Relaxed structures: amorphous Al61Si39 oxynitride with 14% N

A learned potential made each cell by melting and quenching, and DFT then relaxed it at 0 K.

A cell of the glass, with its volume free (Al23N9O51Si15), relaxed in r2SCAN+rVV10:
98
Lattice="10.3032 0 0 0 10.3032 0 0 0 10.3032" pbc="T T T"
Al 6.387 5.079 0.211
O 0.068 0.332 0.408
O 9.412 2.704 0.442
Al 1.317 9.346 0.371
Al 7.688 2.225 0.529
O 0.104 5.326 0.542
O 1.473 2.47 0.643
O 4.052 7.763 0.677
N 2.95 10.249 0.721
Si 3.662 4.307 0.772
O 3.954 2.776 0.995
Si 0.166 1.749 1.288
O 6.992 3.842 1.308
O 6.231 6.371 1.442
O 7.072 8.763 1.481
O 1.017 8.379 1.706
Si 4.643 6.809 1.823
N 3.785 5.375 2.071
Si 10.043 5.556 2.067
O 5.01 0.395 2.208
O 9.104 6.952 2.185
Si 3.443 0.191 2.448
Al 7.374 7.41 2.452
O 9.174 4.302 2.584
N 7.622 1.891 2.652
Al 10.052 8.41 2.812
Si 7.72 3.669 2.872
N 0.049 1.631 2.961
O 0.942 5.697 3.12
O 2.691 1.369 3.216
O 8.939 9.691 3.156
O 4.865 7.484 3.29
Al 5.966 1.199 3.393
O 3.091 9.224 3.431
Si 8.867 0.972 3.501
Al 3.468 5.307 3.863
O 5.254 2.557 4.132
O 7.444 7.224 4.146
Al 1.344 1.442 4.283
N 7.282 4.491 4.288
Si 3.784 8.133 4.383
O 2.682 3.896 4.491
O 0.315 7.99 4.466
O 2.735 6.829 4.618
Al 0.841 6.294 4.747
O 6.083 10.272 4.656
O 4.83 5.329 5.005
Si 7.882 5.951 5
O 8.632 1.256 5.082
Al 5.801 3.8 5.079
O 0.998 0.066 5.313
O 9.457 5.804 5.346
Si 0.3 9.021 5.744
N 4.319 8.651 5.946
O 1.233 2.471 5.983
Si 2.141 3.857 5.97
Si 5.228 10.185 6.003
O 1.241 5.185 6.191
O 4.134 1.033 6.322
O 9.123 9.09 6.381
Al 8.294 0.344 6.5
O 7.154 6.418 6.543
Al 5.461 5.828 6.553
O 1.312 8.199 6.825
O 5.862 4.077 6.878
O 8.585 3.801 6.995
O 6.546 0.323 7.146
Al 9.91 4.913 7.076
O 3.156 3.774 7.284
Al 3.243 7.946 7.38
Al 3.486 1.948 7.603
O 4.291 6.442 7.639
Al 0.518 2.041 7.666
O 9.481 0.88 7.853
Al 7.223 3.896 7.994
N 9.707 6.462 8.01
Al 8.006 6.894 8.221
O 0.416 3.695 8.315
Si 0.682 7.435 8.259
O 2.011 1.538 8.509
O 2.093 6.657 8.497
Al 3.29 5.295 8.61
O 3.095 8.982 8.78
Al 6.116 0.961 8.914
O 4.456 1.683 9.001
O 7.225 5.461 9.024
O 6.869 2.704 9.222
O 7.962 8.421 9.187
O 0.377 8.765 9.214
Al 9.287 10.081 9.309
N 5.516 9.581 9.591
O 4.72 4.956 9.909
N 7.719 0.508 10.044
O 2.429 4.481 9.956
Al 0.669 3.901 10.057
Si 4.017 9.158 10.096
Al 3.027 1.692 10.217
Si 6.989 9.294 10.301

A cell of the glass, with its volume free (Al23N9O51Si15), relaxed in r2SCAN+rVV10:
98
Lattice="10.5106 0 0 0 10.5106 0 0 0 10.5106" pbc="T T T"
Al 10.265 6.666 0.16
Si 0.43 9.831 0.207
O 2.007 10.313 0.242
N 8.544 7.423 0.443
O 8.146 2.981 0.676
O 3.461 5.798 1.177
Al 3.394 9.944 1.201
O 6.73 9.287 1.405
O 0.252 5.738 1.541
O 10.255 9.997 1.632
Si 7.603 7.89 1.757
O 3.77 8.475 2.021
O 6.403 6.708 2.122
Si 7.893 2.611 2.22
O 3.046 2.986 2.209
O 6.944 1.317 2.303
Al 4.501 6.875 2.36
O 3.553 0.396 2.634
Al 3.161 4.656 2.56
O 7.2 3.988 2.813
O 9.291 2.272 2.931
O 4.802 5.133 3.09
Si 0.56 6.132 3.059
Al 10.128 9.066 3.069
Al 7.109 10.281 3.077
O 0.646 7.731 3.219
N 8.353 8.459 3.179
Si 3.213 1.873 3.349
Si 6.414 5.281 3.307
N 1.995 5.491 3.696
Al 4.075 9.233 3.669
O 9.764 5.628 4.049
O 5.619 10.086 4.045
O 1.761 1.57 4.08
O 4.575 7.571 4.074
Al 9.617 1.271 4.274
O 0.187 10.231 4.317
O 8.133 0.303 4.579
N 4.283 2.225 4.611
Al 8.063 7.322 4.628
N 6.835 5.996 4.728
Si 1.632 0.242 5.034
N 3.174 9.96 5.171
Al 4.854 0.648 5.273
Si 2.249 5.859 5.363
Al 5.619 7.223 5.49
O 10.063 2.336 5.553
O 7.049 8.387 5.596
Si 9.863 5.452 5.673
O 3.631 5.142 5.77
Al 4.004 3.451 5.924
O 2.173 7.374 5.886
O 9.305 7.048 5.976
Al 7.413 10.029 6.001
O 0.872 5.226 6.145
O 1.163 0.492 6.539
O 8.894 4.416 6.488
Al 3.134 8.662 6.542
O 6.087 0.571 6.573
Si 9.349 2.877 6.865
N 4.761 8.005 6.898
O 5.416 3.309 6.963
O 2.743 2.986 7.085
O 8.636 9.469 7.277
Al 1.391 1.924 7.42
Si 9.321 7.942 7.417
O 8.486 1.617 7.451
O 0.314 8.123 7.775
O 5.798 5.837 7.857
O 0.097 3.071 7.95
Al 6.215 1.635 8.117
Si 5.778 4.269 8.243
O 2.66 9.184 8.233
Si 4.989 7.226 8.334
O 8.438 6.997 8.375
Al 8.703 0.252 8.574
O 4.499 1.433 8.664
Al 3.304 2.803 8.831
N 7.01 3.266 8.8
Al 1.657 7.732 8.843
O 2.076 1.465 8.947
O 3.457 6.811 9.031
Al 3.202 0.125 9.148
O 7.038 0.262 9.201
Al 0.527 4.374 9.153
O 4.445 4.185 9.259
O 0.942 6.099 9.343
N 6.076 7.869 9.524
O 10.058 0.013 9.568
O 2.124 3.93 9.728
Si 7.475 6.914 9.711
O 9.438 4.654 9.76
Si 7.939 4.013 9.989
Al 3.212 5.327 10.007
O 7.054 5.394 10.169
Al 6.134 9.59 10.207
O 0.735 8.228 10.399
O 4.459 10.077 10.355

A cell of the glass, with its volume free (Al24N8O54Si15), relaxed in r2SCAN+rVV10:
101
Lattice="10.343 0 0 0 10.343 0 0 0 10.343" pbc="T T T"
Si 4.735 6.269 0.01
O 8.591 6.288 0.023
O 4.214 1.668 0.051
O 2.801 3.942 0.063
O 3.105 6.487 0.19
N 7.814 8.783 0.578
O 6.987 2.491 0.723
Al 9.043 10.13 0.947
Si 3.407 2.671 0.97
Al 2.063 5.189 1.109
N 1.022 7.989 1.075
O 3.125 9.794 1.22
O 5.32 5.502 1.296
O 0.45 0.231 1.554
Al 8.063 6.821 1.635
O 2.026 2.218 1.721
Al 8.244 3.429 1.65
Si 1.675 9.403 1.732
O 5.617 0.161 1.942
Al 5.872 1.932 1.914
O 9.722 2.639 2.144
N 4.518 3.094 2.179
Al 6.938 9.35 2.178
Si 0.637 1.743 2.334
O 0.761 5.356 2.331
Si 0.561 6.988 2.349
O 7.965 5.057 2.383
Si 4.68 4.718 2.608
O 3.119 5.255 2.631
O 6.821 7.631 2.697
Al 4.056 9.914 2.707
O 8.467 10.119 2.666
O 9.416 7.263 2.894
O 7.166 2.564 3.081
O 2.023 9.548 3.396
O 4.315 8.316 3.581
O 1.538 7.19 3.663
O 0.789 1.446 3.971
N 5.541 5.236 3.99
O 4.122 0.596 4.128
Al 7.397 5.082 4.071
Al 1.94 5.365 4.144
Al 5.933 7.83 4.188
O 6.491 9.664 4.178
O 2.064 3.661 4.541
Al 2.863 7.979 4.547
Al 8.42 9.902 4.523
Si 7.473 2.29 4.661
Al 9.795 7.14 4.886
O 8.58 1.219 4.991
O 8.179 6.352 5
Al 1.279 10.179 4.975
Si 5.41 0.385 5.051
O 3.291 6.293 5.136
N 10.085 9.1 5.058
Si 1.07 2.626 5.202
O 7.876 3.762 5.227
O 6.068 1.837 5.308
O 0.612 5.817 5.373
Si 4.822 5.741 5.486
N 5.829 7.096 5.881
O 2.411 9.035 5.968
O 1.683 1.358 6.137
O 10.261 3.272 6.051
O 7.842 9.018 6.114
O 5.258 9.976 6.416
O 4.745 4.591 6.589
Si 9.389 8.902 6.683
Al 7.657 6.747 6.79
Al 8.806 3.81 6.918
N 9.535 7.258 7.02
Al 0.523 5.983 7.139
Al 5.627 8.457 7.128
O 7.382 4.985 7.452
Si 2.89 9.134 7.681
O 9.836 10.032 7.682
Si 2.253 1.663 7.767
O 2.996 3.091 7.781
O 8.552 2.371 7.913
Al 5.832 4.208 7.88
O 4.101 8.103 7.877
N 3.315 0.408 8.054
O 9.826 4.853 8.116
O 2.015 5.92 8.102
O 6.941 7.835 8.222
Al 9.746 1.175 8.479
O 6.011 2.549 8.551
Al 3.06 4.588 8.62
O 1.678 8.571 8.609
O 0.969 1.799 8.711
Al 4.879 1.023 8.901
O 4.784 5.203 9.061
O 6.039 10.057 9.17
Al 7.667 2.355 9.47
Si 9.533 5.147 9.735
Al 1.668 7.196 9.657
Si 6.676 8.637 9.66
O 8.84 0.968 9.998
O 8.847 3.76 10.245
O 0.715 5.628 10.203
O 5.497 7.664 10.296

A cell of the glass, with its volume free (Al23N9O51Si15), relaxed in r2SCAN+rVV10:
98
Lattice="10.5681 0 0 0 10.5681 0 0 0 10.5681" pbc="T T T"
O 9.243 2.163 0.123
O 1.885 6.426 0.146
Al 8.3 8.241 0.084
Al 4.462 0.931 0.309
Al 0.38 2.562 0.29
N 10.128 7.619 0.45
Al 0.236 5.842 0.589
Al 8.324 0.815 0.838
N 4.635 4.919 0.871
O 9.323 9.989 0.877
Al 6.113 7.088 1.027
O 5.557 2.26 1.077
O 0.661 4.102 1.175
N 1.43 9.334 1.174
O 1.059 1.43 1.404
N 7.139 8.462 1.483
Si 10.398 8.951 1.481
O 3.576 0.359 1.739
Si 1.939 0.185 1.878
N 7.33 0.798 2.336
Si 5.005 5.324 2.444
O 6.636 5.579 2.403
O 4.724 7.014 2.43
Si 6.191 1.973 2.611
Si 0.102 4.247 2.724
O 9.083 4.233 2.713
O 0.435 5.878 2.812
Al 6.924 9.636 2.796
O 10.292 8.657 3.092
O 6.758 3.292 3.483
O 5.028 9.378 3.502
N 1.894 0.124 3.637
O 5.013 1.544 3.615
Al 7.787 4.907 3.581
Al 3.873 0.229 3.733
O 0.639 3.098 3.655
O 4.348 4.764 3.763
Al 10.184 7.024 3.846
Si 4.777 7.809 3.886
O 8.494 6.569 4.214
Al 0.789 1.543 4.295
N 7.769 9.305 4.427
Al 0.654 9.479 4.527
O 9.942 0.424 4.581
O 3.442 7.349 4.624
O 6.063 7.263 4.738
Al 3.397 5.598 4.974
Si 7.585 7.755 5.051
Al 6.79 2.928 5.219
O 0.316 7.782 5.226
Si 8.45 0.028 5.274
O 1.994 4.763 5.316
O 7.272 1.223 5.367
O 7.922 4.236 5.526
O 3.983 0.319 5.595
O 1.468 1.892 5.885
Al 5.497 0.976 6.247
O 5.355 2.784 6.215
O 1.447 9.674 6.168
Al 1.395 3.631 6.419
Al 2.438 0.495 6.478
O 4.421 5.517 6.498
O 8.021 7.706 6.599
O 10.339 4.195 6.748
Al 1.008 8.073 6.837
O 8.911 10.146 6.759
Si 8.774 4.155 7.01
O 2.284 6.986 7.183
O 6.201 0.14 7.531
Al 4.526 3.923 7.452
O 2.807 3.351 7.642
Si 3.776 6.62 7.597
Si 8.755 8.763 7.647
O 8.357 2.745 7.708
O 8.116 5.291 7.999
O 4.667 7.948 7.964
O 10.262 8.219 7.989
O 2.795 0.788 8.117
Si 2.536 2.19 8.848
O 5.417 3.318 8.77
O 3.807 5.549 8.818
N 7.825 9.061 9.034
Si 6.598 10.259 9.015
O 1.029 2.527 9.271
O 2.64 8.731 9.328
Al 8.044 2.509 9.379
Si 4.253 8.684 9.41
Si 8.129 5.301 9.639
O 7.289 0.976 9.863
N 5.108 10.074 9.865
O 9.657 5.129 10.054
O 3.494 2.203 10.154
O 7.325 3.956 10.208
O 7.375 6.573 10.301
Al 1.412 8.137 10.372
Al 5.478 3.64 10.452
Al 3.578 6.003 10.474
O 4.617 7.492 10.526

A cell of the glass, with its volume free (Al24N8O54Si15), relaxed in r2SCAN+rVV10:
101
Lattice="10.9438 0 0 0 10.9438 0 0 0 10.9438" pbc="T T T"
Si 2.958 0.306 0.081
Al 0.773 2.44 0.136
Si 6.937 7.328 0.057
O 7.841 3.227 0.299
O 5.505 6.708 0.277
O 8.062 6.199 0.37
Al 9.483 3.443 0.508
O 3.544 4.479 0.501
Al 9.165 0.316 0.621
O 7.208 0.1 0.825
O 10.137 1.804 0.907
O 0.411 8.408 1.073
O 7.203 8.51 1.129
Al 2.357 8.52 1.153
O 3.399 0.463 1.647
O 1.128 3.41 1.573
O 9.697 4.746 1.696
Si 8.429 5.836 1.911
Al 2.826 4.132 1.994
Si 7.361 9.844 2.022
N 9.134 10.197 2.325
Al 10.127 8.459 2.375
Al 0.269 4.555 2.643
O 1.729 5.54 2.575
O 9.058 7.11 2.624
O 7.188 5.13 2.705
N 3.13 8.227 2.749
O 1.018 0.389 2.94
Si 2.547 0.879 2.957
O 2.995 2.495 3.09
O 4.448 4.485 3.071
N 6.099 9.85 3.158
Al 4.812 8.431 3.45
Al 1.908 7.078 3.47
Si 5.808 5.343 3.56
Al 10.326 0.256 3.667
O 0.36 8.034 3.659
O 5.566 6.886 3.753
O 3.342 0.182 4.226
Al 4.349 3.042 4.163
O 10.545 4.374 4.207
O 5.954 1.987 4.273
Al 6.275 0.212 4.367
N 10.284 1.665 4.807
O 5.925 4.381 4.941
O 1.782 6.304 5.017
O 9.978 9.949 4.979
Si 9.876 3.257 5.125
O 8.252 3.386 5.154
O 4.308 8.838 5.223
Al 0.194 8.651 5.307
Si 6.736 3.035 5.397
Si 3.148 9.994 5.389
O 7.38 0.077 5.617
O 1.718 9.412 5.628
O 3.772 2.758 5.719
Al 8.854 10.463 6.243
Si 2.456 5.98 6.38
Al 10.938 1.583 6.534
N 4.144 6.238 6.529
O 10.455 3.346 6.734
O 10.424 7.913 6.682
O 3.774 10.823 6.662
Al 3.104 1.615 6.76
Al 4.675 7.929 6.762
O 6.373 2.439 6.852
O 6.339 8.227 7.023
O 1.517 1.293 7.134
O 2.516 4.57 7.28
O 9.814 0.544 7.366
O 1.773 6.988 7.494
Si 3.978 5.167 7.84
O 8.446 9.571 7.829
Si 0.162 7.238 7.978
Si 5.392 2.569 8.136
O 4.142 1.564 8.19
O 3.813 8.758 8.223
O 5.067 4.116 8.308
O 10.455 5.817 8.301
Si 7.012 8.923 8.263
O 8.4 3.694 8.447
Al 10.045 4.158 8.357
Al 4.307 10.509 8.423
O 6.125 10.269 8.726
Al 9.332 10.772 8.875
O 3.718 6.127 9.112
Al 2.573 7.688 9.119
N 0.726 8.191 9.241
O 6.11 2.1 9.511
O 7.204 7.97 9.534
Al 7.772 2.69 9.634
O 8.205 0.914 9.714
O 10.656 3.478 10.018
O 4.424 0.063 10.242
Al 6.331 0.426 10.203
N 10.115 10.259 10.374
O 2.147 1.607 10.527
Si 0.483 9.251 10.511
Al 3.979 6.006 10.865
O 2.833 7.346 10.904
N 2.057 9.873 10.859
